Relaxed surfaces of Rh3YBi2 (P6/mmm)

Miller indices refer to the conventional cell with roughly a = 5.8 Å, c = 4.5 Å. A slab's termination, or an adsorbate's site, needn't be the most stable one. Unless it was free, the lattice is the bulk crystal's, which may come from another functional.

A (10-11) slab (10 Bi, 15 Rh and 5 Y atoms), relaxed in r2SCAN+rVV10 with the first 16 atoms held:
30
Lattice="5.7465 0 0 2.8732 6.7032 0 0 0 31.9698" pbc="T T F"
Bi 2.873 0.273 12.095
Rh 2.873 3.008 12.651
Y 5.746 3.008 12.651
Bi 2.873 5.744 13.207
Rh 1.437 1.161 14.318
Rh 4.31 1.161 14.318
Bi 2.873 3.281 15.429
Rh 2.873 6.017 15.985
Y 5.746 6.017 15.985
Bi 5.746 2.049 16.541
Rh 4.31 4.169 17.652
Rh 7.183 4.169 17.652
Bi 2.873 6.289 18.763
Y 2.873 2.322 19.319
Rh 5.746 2.322 19.319
Bi 5.746 5.058 19.875
Bi 6.089 4.554 8.468
Bi 3.559 2.752 9.291
Y 0.045 0.066 9.517
Rh 2.831 0.239 9.546
Rh 6.719 2.479 10.144
Rh 4.426 4.691 10.849
Rh 7.31 4.97 11.074
Rh 4.436 0.36 20.896
Rh 1.553 0.64 21.121
Rh 3.846 2.852 21.826
Rh 5.704 5.091 22.424
Y 2.919 5.265 22.453
Bi 6.432 2.578 22.679
Bi 3.216 0.777 23.502

A (10-11) slab (10 Bi, 15 Rh and 5 Y atoms), relaxed in r2SCAN+rVV10 with the first 13 atoms held:
30
Lattice="5.7465 0 0 2.8732 6.7032 0 0 0 30.8585" pbc="T T F"
Bi 2.873 2.736 12.095
Rh 4.31 4.856 13.207
Rh 7.183 4.856 13.207
Bi 2.873 0.273 14.318
Rh 2.873 3.008 14.874
Y 5.746 3.008 14.874
Bi 2.873 5.744 15.429
Rh 1.437 1.161 16.541
Rh 4.31 1.161 16.541
Bi 2.873 3.281 17.652
Rh 2.873 6.017 18.208
Y 5.746 6.017 18.208
Bi 5.746 2.049 18.763
Bi 5.746 1.447 7.491
Y 2.873 3.311 8.13
Rh 5.746 3.941 8.509
Bi 5.746 6.601 8.544
Rh 1.423 1.816 9.943
Rh 4.323 1.816 9.943
Y 2.873 6.326 11.033
Bi 5.746 4.012 11.069
Rh 2.873 0.06 11.611
Rh 4.322 4.139 19.842
Rh 7.171 4.139 19.842
Bi 2.873 6.186 20.861
Rh 5.746 2.274 21.454
Y 2.873 2.509 21.897
Bi 5.746 4.831 22.256
Rh 1.452 0.412 22.777
Rh 4.295 0.412 22.777

A (0001) slab (8 Bi, 12 Rh and 4 Y atoms), relaxed in r2SCAN+rVV10 with the first 14 atoms held:
24
Lattice="5.7465 0 0 -2.8732 4.9766 0 0 0 33.2626" pbc="T T F"
Bi 2.873 1.659 12.141
Bi 0 3.318 12.141
Y 0 0 14.386
Rh 2.873 0 14.386
Rh -1.437 2.488 14.386
Rh 1.437 2.488 14.386
Bi 2.873 1.659 16.631
Bi 0 3.318 16.631
Y 0 0 18.877
Rh 2.873 0 18.877
Rh -1.437 2.488 18.877
Rh 1.437 2.488 18.877
Bi 2.873 1.659 21.122
Bi 0 3.318 21.122
Bi 2.873 1.659 7.907
Y 0 0 9.285
Rh -1.386 2.518 9.99
Rh 1.386 2.518 9.99
Rh 0 4.918 9.99
Rh 2.873 0.059 23.272
Rh 1.488 2.459 23.272
Rh 4.259 2.459 23.272
Y 0 0 23.977
Bi 0 3.318 25.355
